Tetragonal ZrCu2Ga from first principles

This crystal was built from ZrZn2Ga (P4/mmm; itself a constructed crystal) by replacing Zn by Cu.

Method
Our DFT code relaxed the cell in r2SCAN, with our DFT code's soft PAW datasets, plane waves to 500 eV, Gaussian smearing of 0.1 eV. A copy was also relaxed with PBEsol (our DFT code).

Computing times, on virtual CPUs of a shared AMD EPYC server
Method | k-points | One run
r2SCAN (our DFT code) | 10×10×10 | 54 s on 1 CPU
PBEsol (our DFT code) | 10×10×10 | 23 s on 1 CPU
TPSS (VASP) | 10×10×10 | not given
HSE06 (our DFT code) | 8×8×8 | 37 s on 4 CPUs
HSE12s (our DFT code) | 8×8×8 | 35 s on 4 CPUs
RPA@r2SCAN (VASP) | n/a | not given
One run is the wall time to compute the 4-atom cell from scratch, at fixed geometry with those k-points, plus any analysis of its bands, orbitals and charges, which differs between methods. The RPA's time for a cell covers about twenty starts of its program, on the primitive cell and several k-meshes, which count as one run.

A machine-learned potential finds that this structure, once disturbed, distorts and gains at least 38 meV per atom. The plasma energy is the unscreened one, from the bands' slopes on the Fermi surface, which was sampled on a fine grid of its own, and not on the k-mesh. It is not the plasmon's energy, which is shifted by transitions between bands. Among metals that have been measured, Drude fits to optical data mostly come within 10% of such values for simple and noble metals. They are up to about 40% lower for transition metals and their compounds, and lower still for strongly correlated ones. The mean over directions is a root mean square, and can be far from the value in any one direction: here the values in the basal plane and along c differ by a factor of up to 1.6. The product ρλ of resistivity and mean free path follows from the Fermi surface alone, which was sampled on a fine grid of its own, and not on the k-mesh. It assumes one mean free path λ for all electrons, and gives neither ρ nor λ by itself. The smaller it is, the less resistivity a thin film's or wire's surfaces add. As a guide to real films it is rough: among metals that have been measured, fits to resistivity against thickness match it for some, and are larger for most, at times tenfold. The mean over directions is a harmonic one, and can be far from the value in any one direction: here the values in the basal plane and along c differ by a factor of up to 2.2.

Structure
The crystal is tetragonal (P4/mmm). Its primitive cell in extended XYZ format, in Å:
4
Lattice="4.0114 0 0 0 4.0114 0 0 0 3.8348" pbc="T T T"
Cu 0 2.006 1.917
Cu 2.006 0 1.917
Ga 2.006 2.006 0
Zr 0 0 0

Properties
Property | r2SCAN | PBEsol
Formation energy (eV/atom) | −0.177 | −0.189
Volume per atom (Å³) | 15.43 | 15.11
Drude plasma energy (mean over directions), in eV | 5.12 | 5.01
Resistivity times mean free path, ρλ (mean over directions), in 10⁻¹⁶ Ω m² | 8.74 | 8.61

It has no band gap in r2SCAN. It has none in HSE06 or HSE12s either.

Stability
At 0 K, PBEsol finds no imaginary vibration at the zone centre, though the machine-learned potential PET-OMAD-S finds it unstable, with imaginary vibration in a supercell of 32 atoms (down to 35i cm⁻¹). The RPA's numerical error is about 5 meV per atom in a crystal with a clear gap and 15 in one without, or at times three times that, so it doesn't resolve smaller differences. In RPA@r2SCAN (VASP), at the r2SCAN geometry, this crystal's formation energy from the elements is −0.177 eV/atom.